Relaxed structures from a DFT study of these cases:
- an O vacancy with added 2 Cl near the interface of amorphous Al2O3 on amorphous InGaZnO4
- an O vacancy near the interface of amorphous Al2O3 on amorphous InGaZnO4

They can include metastable forms and reference structures, such as a clean host or a free molecule. Learned potentials proposed many of the starting structures, and made any amorphous part.

A periodic cell (Al52Cl2Ga20In20O157Zn20, charge +1, net moment 1 μB), relaxed in r2SCAN:
271
Lattice="11 0 0 0 11 0 0 0 25.6374" pbc="T T T"
O 7.564 9.475 0.239
O 0.278 9.913 0.218
Ga 8.301 3.724 0.315
In 2.554 3.958 0.511
Zn 3.559 0.562 0.728
O 5.694 7.174 0.687
Zn 6.975 0.254 0.762
Ga 5.684 5.285 1.089
O 8.953 5.317 1.07
In 3.567 7.501 1.13
In 9.407 9.1 1.064
O 5.811 3.233 1.176
In 10.928 6.14 1.16
O 1.386 7.721 1.155
O 3.83 5.379 1.342
O 9.102 2.663 1.619
O 0.394 0.965 1.742
O 3.086 2.211 1.693
Zn 0.011 2.905 1.679
O 3.302 9.868 1.682
Zn 1.431 9.652 1.84
O 0.929 4.523 2.162
O 5.784 0.314 2.396
O 8.727 10.646 2.417
O 9.631 7.536 2.523
Ga 5.737 2.151 2.588
O 6.397 5.564 2.862
Zn 8.431 5.816 2.933
Ga 10.305 0.333 3.067
O 4.305 7.717 3.109
Ga 2.834 2.083 3.489
Zn 8.836 2.921 3.511
O 0.327 9.74 3.459
In 4.232 9.929 3.549
O 1.069 6.753 3.74
O 7.125 2.159 3.812
O 4.582 2.748 3.927
Zn 4.978 4.76 3.99
Ga 1.318 4.916 3.986
Ga 10.699 7.967 3.974
In 7.343 10.968 4.14
O 1.509 3.044 4.24
O 9.378 4.591 4.246
Zn 2.896 7.139 4.332
In 6.059 7.377 4.275
O 2.907 0.495 4.423
O 10.036 1.488 4.465
O 5.983 9.447 4.526
O 3.189 5.196 4.594
O 7.95 6.96 4.972
Zn 1.483 10.137 5.008
O 2.963 8.924 5.062
O 8.746 10.081 5.432
Ga 5.817 2.527 5.491
O 6.223 4.341 5.524
Zn 0.134 2.948 5.61
O 10.658 8.163 5.763
O 6.681 0.994 5.959
O 0.862 4.94 5.957
In 8.314 5.068 5.956
O 5.032 6.886 6.081
In 9.722 0.556 6.468
In 2.804 4.15 6.465
Zn 2.905 0.98 6.558
O 4.253 2.458 6.596
In 8.674 8.295 6.598
O 0.734 10.789 6.65
Zn 0.336 6.608 6.799
In 3.964 8.451 6.868
O 1.599 2.45 7
O 9.778 2.639 7.022
Zn 5.684 5.478 7.349
O 4.171 10.572 7.258
O 9.411 6.362 7.352
O 1.858 7.85 7.423
O 6.991 8.882 7.721
In 6.418 10.919 7.68
O 7.473 4.479 7.804
Ga 0.801 9.366 7.827
O 4.054 4.594 8.065
O 8.468 0.478 8.185
Ga 4.467 2.761 8.538
O 10.093 9.137 8.545
In 8.144 2.628 8.558
In 0.305 2.905 8.629
O 6.137 1.946 8.65
Zn 8.597 5.577 8.998
O 4.229 8.489 8.991
O 5.906 6.221 9.22
O 1.985 9.842 9.248
Ga 3.904 10.411 9.15
O 3.424 1.304 9.356
Zn 2.376 7.774 9.408
O 10.965 1.108 9.575
O 9.602 3.891 9.602
O 0.532 6.925 9.627
In 6.313 8.245 9.62
O 1.889 3.724 9.696
O 5.741 10.477 9.795
Ga 10.018 7.914 10.018
O 8.274 7.189 10.102
In 9.355 10.964 10.055
Zn 1.629 0.455 10.176
Ga 4.706 5.332 10.261
O 4.637 3.48 10.373
Zn 6.182 1.369 10.576
O 8.143 1.633 10.616
O 3.134 6.442 10.656
In 1.218 5.342 10.82
Ga 2.999 2.807 11.007
O 9.898 9.344 11.274
In 9.353 3.047 11.695
O 2.128 1.357 11.751
O 3.283 9.34 11.833
Zn 7.528 6.333 11.871
Ga 4.163 7.547 11.941
O 5.819 8.547 11.919
O 0.282 3.796 11.96
O 5.348 5.986 11.961
Cl 10.239 6.359 12.141
O 5.146 1.232 12.177
O 7.848 4.449 12.174
Zn 4.937 10.345 12.276
O 2.815 4.129 12.382
O 10.081 1.245 12.755
Ga 9.827 8.692 13.04
Ga 0.894 1.149 13.094
O 8.139 7.756 13.198
Al 1.33 3.932 13.351
Zn 4.218 5.055 13.396
Ga 2.297 9.091 13.394
O 3.331 7.347 13.561
O 0.652 8.184 13.58
Ga 5.775 1.983 13.698
Al 7.388 4.087 13.843
Ga 6.576 8.484 13.756
O 7.627 2.246 13.889
O 5.607 3.802 13.885
O 1.434 10.678 13.979
O 6.162 10.242 14.052
O 1.187 2.499 14.279
O 1.428 5.306 14.372
Cl 9.659 4.171 14.515
O 9.484 9.852 14.452
In 9.177 0.999 14.71
Al 0.791 6.88 14.785
O 7.3 5.516 14.99
O 3.138 9.279 15.141
O 5.701 7.643 15.255
O 5.215 1.437 15.402
O 4.073 5.711 15.372
Al 3.696 7.561 15.399
O 10.201 7.128 15.507
Al 1.885 10.393 15.722
Al 6.118 10.933 15.677
O 2.976 3.391 15.89
Al 5.744 5.689 15.905
Al 8.626 6.371 15.926
Al 9.81 8.889 15.908
Al 2.367 5.075 16.034
Al 1.299 2.49 16.098
O 2.013 6.969 16.06
O 7.789 0.244 16.209
O 10.437 1.877 16.239
O 8.2 8.145 16.322
O 2.139 0.967 16.372
Al 4.504 2.754 16.442
O 0.377 9.616 16.43
O 0.606 4.166 16.628
Al 9.83 3.497 16.826
O 5.699 4.063 16.783
O 5.535 9.767 16.84
Al 6.52 8.211 16.943
O 8.048 2.744 17.229
O 8.873 5.085 17.169
O 4.062 7.691 17.331
O 6.61 6.369 17.392
Al 7.252 4.257 17.614
O 2.665 10.112 17.738
Al 7.905 1.087 17.771
O 4.243 1.89 17.948
O 2.58 5.186 17.857
Al 4.184 9.336 17.88
Al 0.901 9.53 18.146
Al 2.577 1.009 18.194
O 1.441 2.444 18.214
Al 2.708 6.887 18.193
Al 1.14 4.265 18.469
O 10.156 3.376 18.646
O 1.326 7.892 18.624
O 6.487 0.52 18.678
O 6.795 8.494 18.729
O 10.158 9.015 18.695
O 9.322 0.746 18.781
Al 10.865 1.748 18.915
O 0.816 0.119 18.975
O 0.062 5.646 18.963
Al 7.189 6.76 19.144
Al 10.659 7.349 19.243
O 7.437 4.68 19.338
Al 9.398 4.941 19.313
O 8.925 6.748 19.431
Al 5.098 1.496 19.474
O 4.563 9.349 19.66
Al 9.473 10.254 19.731
Al 6.394 9.949 19.809
O 3.321 0.867 19.925
O 3.451 6.768 19.868
O 1.856 4.184 20.277
O 5.935 6.367 20.352
O 5.938 2.785 20.476
O 0.4 1.836 20.648
O 7.98 10.177 20.581
Al 4.82 7.739 20.729
Al 0.971 0.118 20.834
Al 6.113 4.604 20.781
O 5.555 0.337 20.906
Al 2.938 5.438 20.873
O 2.114 9.724 20.919
O 9.714 4.603 21.043
O 0.103 7.392 21.043
Al 3.795 10.49 20.979
O 10.442 10.275 21.173
Al 1.353 2.996 21.48
O 6.178 8.751 21.487
O 4.315 4.574 21.614
Al 6.54 1.631 21.837
Al 1.737 8.203 21.84
Al 10.99 5.635 21.883
O 1.744 6.296 21.966
O 3.613 8.131 22.057
Al 7.561 9.583 22.188
O 8.207 2.276 22.262
O 7.131 4.82 22.314
Al 8.751 4.068 22.422
O 2.708 2.399 22.504
O 1.018 0.349 22.647
O 0.561 4.014 22.667
O 3.883 10.888 22.807
Al 4.119 3.379 22.926
O 9.036 9.035 23.043
Al 10.588 10.185 22.96
O 6.975 0.081 23.065
O 5.587 2.402 23.148
O 9.795 5.921 23.159
O 0.753 8.766 23.299
Al 2.491 0.824 23.359
Al 6.563 5.727 23.738
O 4.994 6.361 23.674
Al 4.168 7.856 23.685
Al 9.261 7.428 23.823
Al 5.349 10.793 23.812
Al 8.646 1.64 23.885
O 9.968 0.499 24.219
O 9.308 3.489 24.166
O 7.56 7.131 24.225
Al 0.086 3.94 24.337
O 5.367 9.081 24.281
O 4.029 3.471 24.697
O 2.837 8.033 24.799
O 2.165 0.558 25.026
Al 5.692 2.641 25.037
Al 1.048 8.367 25.048
O 6.699 4.569 25.104
O 7.491 1.941 25.215
O 0.986 5.171 25.198
Al 6.564 8.199 25.246
O 5.197 0.801 25.272
O 10.254 7.663 25.272
O 0.574 2.589 25.356
Al 0.443 0.757 25.517

A periodic cell (Al52Cl2Ga20In20O157Zn20, charge +2), relaxed in r2SCAN:
271
Lattice="11 0 0 0 11 0 0 0 25.6374" pbc="T T T"
O 0.272 9.91 0.225
Ga 8.289 3.725 0.293
O 7.551 9.465 0.252
In 2.557 3.957 0.504
Zn 3.55 0.561 0.721
O 5.688 7.164 0.674
Zn 6.955 0.244 0.751
Ga 5.681 5.28 1.083
O 8.946 5.309 1.077
In 3.565 7.496 1.122
In 9.4 9.099 1.056
O 5.825 3.235 1.177
In 10.928 6.142 1.159
O 1.385 7.718 1.159
O 3.829 5.371 1.358
O 9.107 2.701 1.627
O 0.387 0.968 1.743
O 3.091 2.212 1.695
Zn 0.023 2.906 1.675
O 3.298 9.877 1.69
Zn 1.427 9.644 1.838
O 0.917 4.53 2.178
O 5.793 0.321 2.415
O 8.726 10.651 2.421
O 9.624 7.537 2.528
Ga 5.736 2.159 2.59
O 6.391 5.568 2.869
Zn 8.426 5.822 2.929
Ga 10.306 0.329 3.068
O 4.304 7.718 3.106
Ga 2.834 2.088 3.487
Zn 8.839 2.918 3.518
O 0.327 9.74 3.469
In 4.235 9.934 3.546
O 7.118 2.184 3.827
O 1.058 6.76 3.764
O 4.581 2.762 3.93
Zn 4.959 4.769 3.975
Ga 1.31 4.922 3.994
Ga 10.688 7.975 3.978
In 7.337 10.968 4.133
O 9.376 4.596 4.238
O 1.52 3.053 4.255
Zn 2.888 7.151 4.321
In 6.058 7.38 4.271
O 2.914 0.505 4.434
O 10.036 1.491 4.464
O 5.977 9.446 4.539
O 3.182 5.21 4.608
O 7.946 6.961 4.983
Zn 1.49 10.15 5.005
O 2.965 8.93 5.064
O 8.739 10.079 5.429
Ga 5.817 2.53 5.484
O 6.208 4.358 5.544
Zn 0.141 2.936 5.612
O 10.642 8.164 5.776
In 8.329 5.071 5.947
O 6.676 0.994 5.957
O 0.854 4.939 5.974
O 5.038 6.887 6.088
In 9.714 0.556 6.461
Zn 2.913 0.986 6.545
In 2.8 4.154 6.469
O 4.257 2.47 6.602
In 8.658 8.3 6.6
O 0.723 10.79 6.646
Zn 0.333 6.613 6.797
In 3.971 8.457 6.862
O 1.602 2.447 7.004
O 9.773 2.641 7.02
Zn 5.691 5.465 7.323
O 4.168 10.575 7.26
O 9.408 6.359 7.357
O 1.853 7.854 7.418
O 6.979 8.882 7.726
In 6.411 10.92 7.676
O 7.477 4.482 7.793
Ga 0.791 9.371 7.821
O 4.059 4.602 8.077
O 8.463 0.473 8.18
Ga 4.463 2.752 8.539
O 10.086 9.135 8.548
In 8.144 2.617 8.557
In 0.3 2.906 8.623
O 6.138 1.946 8.652
Zn 8.591 5.573 8.997
O 4.22 8.486 8.996
Ga 3.894 10.414 9.149
O 5.902 6.216 9.184
O 1.978 9.84 9.247
O 3.417 1.303 9.359
Zn 2.366 7.772 9.393
O 10.95 1.117 9.582
O 9.588 3.891 9.598
O 0.531 6.923 9.619
In 6.308 8.248 9.623
O 1.888 3.72 9.69
O 5.73 10.477 9.791
Ga 10.015 7.912 10.02
In 9.348 10.954 10.05
O 8.266 7.181 10.1
Zn 1.615 0.457 10.169
Ga 4.681 5.322 10.213
O 4.631 3.472 10.37
Zn 6.176 1.364 10.579
O 8.136 1.624 10.615
O 3.128 6.444 10.636
In 1.216 5.336 10.813
Ga 2.996 2.796 11.007
O 9.892 9.337 11.275
O 2.118 1.348 11.75
In 9.353 3.03 11.69
O 3.275 9.324 11.846
O 0.279 3.788 11.947
O 5.35 5.977 11.915
Zn 7.526 6.329 11.872
Ga 4.16 7.545 11.919
O 5.812 8.54 11.906
Cl 10.233 6.349 12.131
O 5.129 1.228 12.174
O 7.857 4.446 12.173
Zn 4.927 10.341 12.292
O 2.81 4.136 12.372
O 10.07 1.232 12.759
Ga 9.816 8.689 13.043
Ga 0.884 1.126 13.092
O 8.129 7.753 13.186
Al 1.326 3.92 13.339
Zn 4.217 5.076 13.377
Ga 2.279 9.08 13.396
O 3.344 7.306 13.548
O 0.645 8.162 13.568
Ga 5.751 1.988 13.696
Al 7.386 4.081 13.839
Ga 6.568 8.476 13.757
O 7.604 2.242 13.889
O 5.598 3.814 13.856
O 6.144 10.232 14.044
O 1.429 10.665 13.993
O 1.196 2.485 14.261
O 1.411 5.279 14.383
Cl 9.661 4.141 14.504
O 9.482 9.841 14.457
In 9.154 0.984 14.708
Al 0.772 6.863 14.783
O 7.299 5.51 14.977
O 3.139 9.26 15.122
O 5.692 7.63 15.249
O 5.195 1.433 15.398
O 4.073 5.695 15.367
Al 3.692 7.547 15.405
O 10.184 7.112 15.501
Al 1.891 10.374 15.743
Al 6.098 10.925 15.672
O 2.966 3.381 15.896
Al 5.747 5.675 15.9
Al 8.608 6.365 15.941
Al 9.807 8.875 15.917
Al 2.383 5.076 16.032
O 2.009 6.961 16.033
Al 1.291 2.478 16.067
O 7.77 0.232 16.202
O 10.432 1.865 16.225
O 8.191 8.142 16.317
O 2.12 0.965 16.382
O 0.378 9.594 16.429
Al 4.492 2.737 16.459
O 0.592 4.131 16.636
Al 9.806 3.471 16.834
O 5.696 4.047 16.773
O 5.517 9.752 16.828
Al 6.513 8.206 16.941
O 8.038 2.716 17.228
O 8.857 5.056 17.152
O 4.051 7.67 17.34
O 6.61 6.36 17.379
Al 7.244 4.23 17.62
O 2.662 10.095 17.71
Al 7.888 1.061 17.775
O 2.577 5.182 17.849
Al 4.18 9.319 17.887
O 4.226 1.875 17.963
Al 2.563 0.99 18.21
O 1.438 2.453 18.243
Al 2.724 6.869 18.246
Al 0.896 9.51 18.15
Al 1.151 4.271 18.491
O 10.136 3.362 18.648
O 1.338 7.88 18.633
O 6.468 0.498 18.675
O 6.78 8.483 18.723
O 10.161 9.008 18.693
O 9.316 0.729 18.771
Al 10.849 1.737 18.922
O 0.052 5.642 18.928
O 0.825 0.122 18.954
Al 7.176 6.749 19.135
O 7.431 4.662 19.335
Al 9.39 4.938 19.314
Al 10.654 7.352 19.298
O 8.912 6.735 19.39
Al 5.084 1.468 19.494
O 4.553 9.324 19.66
Al 9.464 10.238 19.729
Al 6.382 9.935 19.817
O 3.307 0.826 19.937
O 3.451 6.735 19.907
O 1.852 4.205 20.297
O 5.932 6.352 20.347
O 5.941 2.763 20.477
O 0.412 1.83 20.64
O 7.972 10.166 20.575
Al 4.826 7.726 20.742
Al 0.978 0.104 20.825
Al 6.12 4.584 20.787
O 5.55 0.314 20.914
O 2.079 9.686 20.903
O 9.734 4.637 21.033
Al 2.941 5.436 20.969
O 0.084 7.38 21.038
Al 3.769 10.432 20.998
O 10.427 10.306 21.168
Al 1.34 3 21.491
O 6.188 8.733 21.484
O 4.344 4.551 21.63
Al 6.555 1.62 21.838
Al 1.677 8.125 21.806
Al 0.037 5.689 21.882
O 3.616 8.175 22.04
O 1.824 6.249 22.098
Al 7.564 9.579 22.189
O 8.22 2.292 22.266
O 7.147 4.822 22.31
Al 8.792 4.106 22.43
O 2.701 2.402 22.509
O 1.025 0.339 22.635
O 0.518 3.99 22.667
O 3.875 10.885 22.813
Al 4.126 3.358 22.933
Al 10.586 10.177 22.949
O 9.035 9.037 23.048
O 6.983 0.08 23.062
O 5.59 2.377 23.155
O 9.799 5.899 23.166
O 0.738 8.758 23.297
Al 2.488 0.823 23.358
Al 6.564 5.731 23.724
O 4.998 6.385 23.653
Al 4.151 7.876 23.67
Al 9.269 7.423 23.809
Al 5.35 10.801 23.805
Al 8.656 1.649 23.882
O 9.977 0.504 24.217
O 9.305 3.494 24.19
O 7.566 7.128 24.222
Al 0.084 3.944 24.341
O 5.367 9.088 24.275
O 4.037 3.464 24.702
O 2.837 8.046 24.806
O 2.157 0.558 25.024
Al 5.698 2.634 25.038
Al 1.046 8.366 25.041
O 6.689 4.573 25.096
O 7.497 1.939 25.221
O 0.989 5.168 25.21
Al 6.559 8.195 25.232
O 5.2 0.796 25.282
O 10.25 7.654 25.274
O 0.578 2.592 25.363
Al 0.436 0.755 25.512

A periodic cell (Al52Cl2Ga20In20O157Zn20), relaxed in r2SCAN:
271
Lattice="11 0 0 0 11 0 0 0 25.6374" pbc="T T T"
O 0.294 9.916 0.243
Ga 8.294 3.73 0.321
O 7.577 9.47 0.261
In 2.572 3.966 0.483
Zn 6.937 0.245 0.692
Zn 3.561 0.56 0.708
O 5.725 7.172 0.673
Ga 5.704 5.291 1.083
O 8.968 5.311 1.093
In 3.597 7.511 1.091
O 1.407 7.714 1.149
In 9.425 9.101 1.082
O 5.86 3.232 1.177
In 10.944 6.146 1.173
O 3.848 5.384 1.328
O 3.107 2.237 1.641
O 9.083 2.652 1.625
O 3.361 9.818 1.597
Zn 10.991 2.908 1.65
O 0.409 0.981 1.755
Zn 1.485 9.646 1.835
O 0.918 4.5 2.193
O 5.829 0.306 2.362
O 8.809 10.594 2.514
Ga 5.804 2.134 2.582
O 9.672 7.535 2.552
O 6.422 5.555 2.868
Zn 8.47 5.803 2.952
Ga 10.383 0.321 3.115
O 4.349 7.709 3.085
Ga 2.875 2.076 3.434
Zn 8.864 2.877 3.523
O 0.418 9.74 3.486
In 4.318 9.913 3.467
O 1.107 6.749 3.74
O 7.158 2.11 3.842
O 4.623 2.733 3.902
Zn 5.008 4.74 3.991
Ga 1.355 4.907 3.978
Ga 10.768 7.989 3.981
O 2.964 0.422 4.161
In 7.423 10.956 4.191
O 1.639 3.042 4.328
O 9.373 4.549 4.268
Zn 2.929 7.157 4.302
In 6.1 7.363 4.255
O 10.088 1.467 4.523
O 6.059 9.43 4.48
O 3.224 5.217 4.585
O 7.98 6.94 4.99
Zn 1.64 10.242 4.977
O 3.037 8.923 5.06
Ga 5.78 2.465 5.5
O 6.212 4.279 5.544
Zn 0.111 2.926 5.591
O 8.779 10.108 5.569
O 10.697 8.154 5.777
O 0.848 4.903 5.914
O 6.697 0.978 6.01
In 8.293 5.035 5.96
O 5.108 6.865 6.081
In 2.795 4.074 6.38
In 9.785 0.523 6.644
O 4.189 2.378 6.576
In 8.706 8.273 6.632
O 0.86 10.788 6.664
Zn 0.336 6.554 6.75
In 4.015 8.414 6.849
Zn 2.782 0.951 7
O 1.518 2.48 7.062
O 9.737 2.625 7.057
O 9.425 6.314 7.35
O 4.21 10.511 7.277
Zn 5.669 5.446 7.353
O 1.908 7.746 7.395
O 6.986 8.86 7.747
Ga 0.828 9.253 7.716
In 6.446 10.902 7.732
O 7.454 4.478 7.821
O 4.024 4.56 8.015
O 8.469 0.467 8.36
O 10.111 9.064 8.392
Ga 4.433 2.759 8.505
In 8.105 2.629 8.573
O 6.095 1.943 8.661
In 0.249 2.972 8.662
Zn 8.57 5.594 8.999
O 4.24 8.423 9
O 3.328 1.248 9.158
O 1.979 9.79 9.195
Ga 3.903 10.327 9.156
O 5.898 6.168 9.251
Zn 2.374 7.732 9.382
O 10.939 1.109 9.512
O 9.565 3.926 9.63
In 6.307 8.211 9.629
O 1.846 3.784 9.715
O 0.51 6.98 9.67
Ga 9.989 7.996 9.939
O 5.686 10.482 9.86
Zn 1.607 0.433 10.077
O 8.269 7.215 10.092
Ga 4.685 5.302 10.288
In 9.339 0.179 10.372
O 4.564 3.435 10.364
Zn 6.086 1.444 10.592
O 8.034 1.788 10.69
O 3.111 6.417 10.66
In 1.169 5.396 10.855
Ga 2.902 2.865 11.026
O 9.87 9.368 11.256
O 2.091 1.345 11.669
In 9.306 3.166 11.729
O 3.267 9.327 11.813
Zn 7.489 6.379 11.886
Ga 4.136 7.534 11.94
O 5.801 8.516 11.925
O 0.271 3.788 11.951
O 5.306 5.964 11.978
O 5.087 1.226 12.199
O 7.77 4.499 12.184
Cl 10.184 6.345 12.16
Zn 4.938 10.331 12.225
O 2.785 4.129 12.416
O 10.049 1.192 12.612
Ga 0.872 1.125 13.038
Ga 9.811 8.688 13.029
O 8.111 7.794 13.186
Al 1.291 3.92 13.364
Zn 4.185 5.057 13.431
Ga 2.282 9.086 13.384
O 0.627 8.183 13.547
O 3.299 7.34 13.553
Ga 5.74 1.967 13.715
Ga 6.543 8.494 13.777
O 7.601 2.242 13.866
O 5.57 3.785 13.892
Al 7.337 4.096 13.85
O 6.142 10.257 14.048
O 1.421 10.679 13.957
O 1.137 2.462 14.246
O 1.373 5.301 14.358
O 9.48 9.869 14.432
Cl 9.621 4.135 14.472
In 9.145 0.998 14.693
Al 0.742 6.88 14.762
O 7.265 5.532 14.972
O 3.118 9.28 15.123
O 5.666 7.649 15.254
O 5.191 1.44 15.423
O 4.046 5.712 15.374
Al 3.647 7.556 15.407
O 10.146 7.134 15.471
Al 1.871 10.391 15.725
Al 6.088 10.931 15.686
O 2.946 3.396 15.861
Al 5.718 5.696 15.916
Al 8.571 6.392 15.948
Al 9.787 8.899 15.903
Al 2.318 5.085 16.033
O 1.97 6.974 16.012
Al 1.276 2.485 16.086
O 7.766 0.231 16.199
O 10.408 1.871 16.198
O 8.166 8.177 16.299
O 2.121 0.971 16.362
O 0.358 9.614 16.417
Al 4.465 2.759 16.461
O 0.582 4.153 16.602
Al 9.811 3.487 16.825
O 5.678 4.067 16.785
O 5.493 9.759 16.832
Al 6.496 8.224 16.946
O 8.838 5.058 17.118
O 8.025 2.717 17.208
O 4.02 7.671 17.339
O 6.61 6.385 17.369
Al 7.24 4.225 17.616
O 2.643 10.108 17.706
Al 7.883 1.068 17.772
O 2.562 5.189 17.839
Al 4.151 9.321 17.885
O 4.206 1.899 17.969
Al 0.881 9.514 18.147
Al 2.542 0.999 18.207
O 1.419 2.453 18.205
Al 2.707 6.865 18.274
Al 1.126 4.28 18.48
O 10.126 3.369 18.636
O 1.332 7.892 18.625
O 6.455 0.505 18.662
O 6.774 8.495 18.719
O 10.153 9.015 18.691
O 9.31 0.741 18.766
Al 10.848 1.752 18.926
O 0.041 5.655 18.894
O 0.81 0.127 18.954
Al 7.181 6.76 19.135
O 7.43 4.663 19.325
Al 9.404 4.961 19.31
Al 10.658 7.352 19.321
O 8.902 6.744 19.378
Al 5.069 1.467 19.496
O 4.544 9.321 19.651
Al 9.464 10.249 19.725
Al 6.371 9.94 19.817
O 3.301 0.811 19.931
O 3.443 6.734 19.919
O 1.852 4.213 20.296
O 5.934 6.352 20.335
O 5.949 2.759 20.469
O 0.41 1.843 20.637
O 7.965 10.181 20.562
Al 4.826 7.721 20.735
Al 0.963 0.114 20.828
Al 6.122 4.587 20.78
O 5.545 0.314 20.907
O 2.047 9.684 20.9
O 9.748 4.654 21.027
Al 2.929 5.443 20.994
Al 3.74 10.398 21
O 0.068 7.398 21.051
O 10.404 10.34 21.175
Al 1.335 3.014 21.485
O 6.198 8.731 21.466
O 4.355 4.55 21.617
Al 6.569 1.619 21.828
Al 1.644 8.103 21.793
Al 0.063 5.725 21.87
O 3.63 8.226 22.018
O 1.851 6.246 22.149
Al 7.57 9.579 22.173
O 8.234 2.302 22.265
O 7.158 4.83 22.305
Al 8.815 4.133 22.427
O 2.702 2.413 22.504
O 1.018 0.35 22.638
O 0.512 3.989 22.669
O 3.865 10.893 22.805
Al 4.136 3.361 22.915
Al 10.588 10.183 22.948
O 6.978 0.076 23.043
O 9.034 9.044 23.048
O 5.6 2.382 23.139
O 9.816 5.892 23.178
O 0.731 8.765 23.306
Al 2.481 0.834 23.35
O 5.015 6.406 23.631
Al 4.156 7.887 23.644
Al 6.572 5.742 23.716
Al 9.291 7.428 23.804
Al 5.347 10.805 23.779
Al 8.683 1.679 23.884
O 9.98 0.507 24.231
O 9.305 3.504 24.2
O 7.583 7.134 24.212
Al 0.082 3.962 24.339
O 5.379 9.096 24.27
O 4.058 3.479 24.685
O 2.845 8.047 24.783
O 2.159 0.573 25.019
Al 5.711 2.646 25.023
Al 1.056 8.371 25.038
O 6.7 4.583 25.093
O 7.497 1.938 25.2
O 0.996 5.168 25.225
Al 6.58 8.204 25.222
O 5.198 0.806 25.251
O 10.257 7.662 25.282
O 0.566 2.598 25.357
Al 0.442 0.76 25.519
